Relaxed structures: I41/amd MoB(001) on Fm-3m CaO(100)

9 cells of MoB(001) on 8 of CaO(100), with [100] along [001]; the film is strained by +2.6% and +2.6% in the plane and −1.6% along its normal. The learned potential PET-MAD placed the film on the substrate, for up to three pairs of terminations. DFT then relaxed up to 6 Å on each side of the interface, with the rest of the substrate held and the rest of the film rigid, and the same atoms of each slab alone.

The interface (54 B, 64 Ca, 54 Mo and 64 O atoms), relaxed in r2SCAN+rVV10:
236
Lattice="6.7783 6.7783 0 -6.7783 6.7783 0 0 0 44.8" pbc="T T F"
O -0.001 3.386 7.204
Ca -1.694 5.081 7.173
Ca 1.696 5.081 7.173
O -3.39 6.775 7.204
O -0.001 6.775 7.204
O 3.389 6.775 7.204
Ca -5.083 8.47 7.173
Ca -1.694 8.47 7.173
Ca 1.696 8.47 7.173
Ca 5.085 8.47 7.173
O -3.39 10.165 7.204
O -0.001 10.165 7.204
O 3.389 10.165 7.204
Ca -1.694 11.859 7.173
Ca 1.696 11.859 7.173
O -0.001 13.554 7.204
O -1.695 1.694 9.549
O 1.694 1.694 9.549
Ca -3.388 3.388 9.539
Ca 0.001 3.388 9.539
O -5.085 5.084 9.549
O -1.695 5.084 9.549
O 1.694 5.084 9.549
O 5.083 5.084 9.549
Ca -6.778 6.777 9.539
Ca -3.389 6.777 9.539
Ca 0.001 6.777 9.539
Ca 3.39 6.777 9.539
O -1.695 8.473 9.549
O 1.694 8.473 9.549
Ca -3.388 10.166 9.539
Ca 0.001 10.166 9.539
O 0 0 11.93
Ca -1.695 1.695 11.93
Ca 1.695 1.695 11.93
O -3.389 3.389 11.93
O 0 3.389 11.93
O 3.389 3.389 11.93
Ca -5.084 5.084 11.93
Ca -1.695 5.084 11.93
Ca 1.695 5.084 11.93
Ca 5.084 5.084 11.93
O -3.389 6.778 11.93
O 0 6.778 11.93
O 3.389 6.778 11.93
Ca -1.695 8.473 11.93
Ca 1.695 8.473 11.93
O 0 10.168 11.93
Ca 0 0 14.327
O -1.695 1.695 14.327
O 1.695 1.695 14.327
Ca -3.389 3.389 14.327
Ca 0 3.389 14.327
Ca 3.389 3.389 14.327
O -5.084 5.084 14.327
O -1.695 5.084 14.327
O 1.695 5.084 14.327
O 5.084 5.084 14.327
Ca -3.389 6.778 14.327
Ca 0 6.778 14.327
Ca 3.389 6.778 14.327
O -1.695 8.473 14.327
O 1.695 8.473 14.327
Ca 0 10.168 14.327
O 0 0 16.723
Ca -1.695 1.695 16.723
Ca 1.695 1.695 16.723
O -3.389 3.389 16.723
O 0 3.389 16.723
O 3.389 3.389 16.723
Ca -5.084 5.084 16.723
Ca -1.695 5.084 16.723
Ca 1.695 5.084 16.723
Ca 5.084 5.084 16.723
O -3.389 6.778 16.723
O 0 6.778 16.723
O 3.389 6.778 16.723
Ca -1.695 8.473 16.723
Ca 1.695 8.473 16.723
O 0 10.168 16.723
Ca 0 0 19.12
O -1.695 1.695 19.12
O 1.695 1.695 19.12
Ca -3.389 3.389 19.12
Ca 0 3.389 19.12
Ca 3.389 3.389 19.12
O -5.084 5.084 19.12
O -1.695 5.084 19.12
O 1.695 5.084 19.12
O 5.084 5.084 19.12
Ca -3.389 6.778 19.12
Ca 0 6.778 19.12
Ca 3.389 6.778 19.12
O -1.695 8.473 19.12
O 1.695 8.473 19.12
Ca 0 10.168 19.12
Ca 1.695 1.695 21.502
Ca -1.694 5.084 21.455
Ca 1.705 5.084 21.521
Ca 5.084 5.084 21.488
O -6.768 6.787 21.485
O 3.381 6.788 21.486
Ca -1.694 8.483 21.522
Ca 1.695 8.473 21.506
Ca 5.084 8.463 21.522
O -3.397 10.159 21.484
O 0.011 10.159 21.487
Ca 1.686 11.862 21.523
O -3.354 3.424 21.564
O -0.035 3.424 21.558
O -3.353 6.743 21.561
O -0.034 6.744 21.561
O 5.084 5.084 23.748
O 1.696 1.696 23.77
O 1.729 5.083 23.822
O 5.087 8.44 23.827
O -1.694 8.506 23.826
O 1.696 8.472 23.78
O 1.663 11.864 23.83
Ca 3.4 3.399 23.892
Ca 3.4 6.769 23.897
Ca 6.77 6.769 23.893
Ca -0.008 10.177 23.898
Ca 0.047 3.345 23.953
Ca -3.433 6.824 23.956
Ca 0.045 6.822 23.956
Ca 3.347 10.124 23.96
O -1.684 5.085 24.475
Mo -1.675 5.086 26.556
B -1.669 2.822 26.679
B -3.936 5.089 26.679
B 0.591 5.083 26.678
B -1.676 7.349 26.678
B -6.184 7.352 26.709
B 2.836 7.356 26.71
B -3.938 9.598 26.71
B 0.599 9.594 26.709
B -1.672 11.864 26.66
Mo 2.832 5.083 27.046
Mo 5.108 7.36 27.043
Mo -1.675 9.59 27.044
Mo 0.603 11.867 27.041
Mo 0.597 2.817 27.118
Mo -3.94 7.354 27.122
Mo 0.6 7.358 27.117
Mo 2.835 9.592 27.121
Mo -1.666 2.857 28.911
Mo -3.9 5.091 28.911
Mo 0.556 5.081 28.911
Mo -6.208 7.328 28.922
Mo -1.676 7.314 28.911
Mo 2.863 7.329 28.923
Mo -3.915 9.622 28.922
Mo 0.571 9.621 28.922
Mo -1.671 11.864 28.909
B 0.589 2.825 29.547
B 2.832 5.085 29.541
B -3.933 7.347 29.547
B 0.589 7.347 29.542
B 5.108 7.361 29.541
B -1.673 9.589 29.541
B 2.845 9.603 29.543
B 0.603 11.865 29.54
B -1.672 5.086 29.578
B -0.548 1.704 30.595
B -2.796 3.961 30.6
B 1.71 3.963 30.595
B -5.053 6.209 30.595
B -0.547 6.211 30.6
B 3.982 6.211 30.606
B -2.795 8.468 30.595
B 1.717 8.475 30.596
B -0.547 10.74 30.606
Mo -0.538 3.952 31.295
Mo -2.805 6.22 31.295
Mo 1.714 6.213 31.282
Mo -5.061 8.475 31.282
Mo -0.545 8.472 31.283
Mo 3.979 8.479 31.282
Mo -2.804 10.732 31.282
Mo 1.721 10.737 31.283
Mo -0.539 12.997 31.283
Mo -0.542 1.697 33.039
Mo -2.801 3.957 33.039
Mo 1.718 3.957 33.039
Mo -5.061 6.216 33.039
Mo -0.542 6.216 33.039
Mo 3.977 6.216 33.039
Mo -2.801 8.475 33.039
Mo 1.718 8.475 33.039
Mo -0.542 10.735 33.039
B -0.544 3.955 33.714
B -2.803 6.215 33.714
B 1.716 6.215 33.714
B -5.062 8.474 33.714
B -0.544 8.474 33.714
B 3.975 8.474 33.714
B -2.803 10.734 33.714
B 1.716 10.734 33.714
B -0.544 12.993 33.714
B 0.586 2.825 34.802
B -1.673 5.084 34.802
B 2.846 5.084 34.802
B -3.933 7.343 34.802
B 0.586 7.343 34.802
B 5.105 7.343 34.802
B -1.673 9.603 34.802
B 2.846 9.603 34.802
B 0.586 11.862 34.802
Mo -1.671 2.825 35.398
Mo -3.93 5.084 35.398
Mo 0.588 5.084 35.398
Mo -6.19 7.344 35.398
Mo -1.671 7.344 35.398
Mo 2.848 7.344 35.398
Mo -3.93 9.603 35.398
Mo 0.588 9.603 35.398
Mo -1.671 11.863 35.398
Mo 0.586 2.829 37.276
Mo -1.673 5.088 37.276
Mo 2.845 5.088 37.276
Mo -3.933 7.347 37.276
Mo 0.586 7.347 37.276
Mo 5.105 7.347 37.276
Mo -1.673 9.607 37.276
Mo 2.845 9.607 37.276
Mo 0.586 11.866 37.276
B -1.672 2.829 37.599
B -3.931 5.088 37.599
B 0.588 5.088 37.599
B -6.191 7.348 37.599
B -1.672 7.348 37.599
B 2.847 7.348 37.599
B -3.931 9.607 37.599
B 0.588 9.607 37.599
B -1.672 11.867 37.599

The strained slab of I41/amd MoB(001) alone (54 B and 54 Mo atoms), relaxed in r2SCAN+rVV10:
108
Lattice="6.7783 6.7783 0 -6.7783 6.7783 0 0 0 24" pbc="T T F"
B -1.666 2.829 6.522
B -3.925 5.089 6.522
B 0.594 5.089 6.522
B -6.184 7.348 6.522
B -1.666 7.348 6.522
B 2.853 7.348 6.522
B -3.925 9.608 6.522
B 0.594 9.608 6.522
B -1.665 11.867 6.522
Mo 0.594 2.829 6.91
Mo -1.666 5.089 6.91
Mo 2.853 5.089 6.91
Mo -3.925 7.348 6.91
Mo 0.594 7.348 6.91
Mo 5.113 7.348 6.91
Mo -1.666 9.608 6.91
Mo 2.853 9.608 6.91
Mo 0.594 11.867 6.91
Mo -1.666 2.829 8.753
Mo -3.925 5.088 8.753
Mo 0.594 5.088 8.753
Mo -6.185 7.348 8.753
Mo -1.666 7.348 8.753
Mo 2.853 7.348 8.753
Mo -3.925 9.607 8.753
Mo 0.594 9.607 8.753
Mo -1.666 11.867 8.753
B 0.594 2.829 9.387
B -1.666 5.089 9.387
B 2.853 5.089 9.387
B -3.925 7.348 9.387
B 0.594 7.348 9.387
B 5.112 7.348 9.387
B -1.666 9.607 9.387
B 2.853 9.607 9.387
B 0.594 11.867 9.387
B -0.536 1.699 10.44
B -2.796 3.959 10.44
B 1.723 3.959 10.44
B -5.055 6.218 10.44
B -0.536 6.218 10.44
B 3.983 6.218 10.44
B -2.796 8.478 10.44
B 1.723 8.478 10.44
B -0.536 10.737 10.44
Mo -0.536 3.959 11.117
Mo -2.796 6.218 11.117
Mo 1.723 6.218 11.117
Mo -5.055 8.478 11.117
Mo -0.536 8.478 11.117
Mo 3.983 8.478 11.117
Mo -2.796 10.737 11.117
Mo 1.723 10.737 11.117
Mo -0.536 12.997 11.117
Mo -0.536 1.7 12.876
Mo -2.795 3.959 12.876
Mo 1.724 3.959 12.876
Mo -5.055 6.218 12.876
Mo -0.536 6.218 12.876
Mo 3.983 6.218 12.876
Mo -2.795 8.478 12.876
Mo 1.724 8.478 12.876
Mo -0.536 10.737 12.876
B -0.538 3.958 13.551
B -2.797 6.217 13.551
B 1.722 6.217 13.551
B -5.057 8.477 13.551
B -0.538 8.477 13.551
B 3.981 8.477 13.551
B -2.797 10.736 13.551
B 1.722 10.736 13.551
B -0.538 12.996 13.551
B 0.592 2.827 14.639
B -1.667 5.087 14.639
B 2.852 5.087 14.639
B -3.927 7.346 14.639
B 0.592 7.346 14.639
B 5.111 7.346 14.639
B -1.667 9.605 14.639
B 2.852 9.605 14.639
B 0.592 11.865 14.639
Mo -1.665 2.827 15.235
Mo -3.925 5.087 15.235
Mo 0.594 5.087 15.235
Mo -6.184 7.346 15.235
Mo -1.665 7.346 15.235
Mo 2.854 7.346 15.235
Mo -3.925 9.606 15.235
Mo 0.594 9.606 15.235
Mo -1.665 11.865 15.235
Mo 0.592 2.831 17.113
Mo -1.668 5.09 17.113
Mo 2.851 5.09 17.113
Mo 0.592 7.35 17.113
Mo 5.111 7.35 17.113
Mo -3.927 7.35 17.113
Mo -1.668 9.609 17.113
Mo 2.851 9.609 17.113
Mo 0.592 11.869 17.113
B -1.666 2.832 17.437
B -3.926 5.091 17.437
B 0.593 5.091 17.437
B -6.185 7.351 17.437
B -1.666 7.351 17.437
B 2.853 7.351 17.437
B -3.926 9.61 17.437
B 0.593 9.61 17.437
B -1.666 11.869 17.437
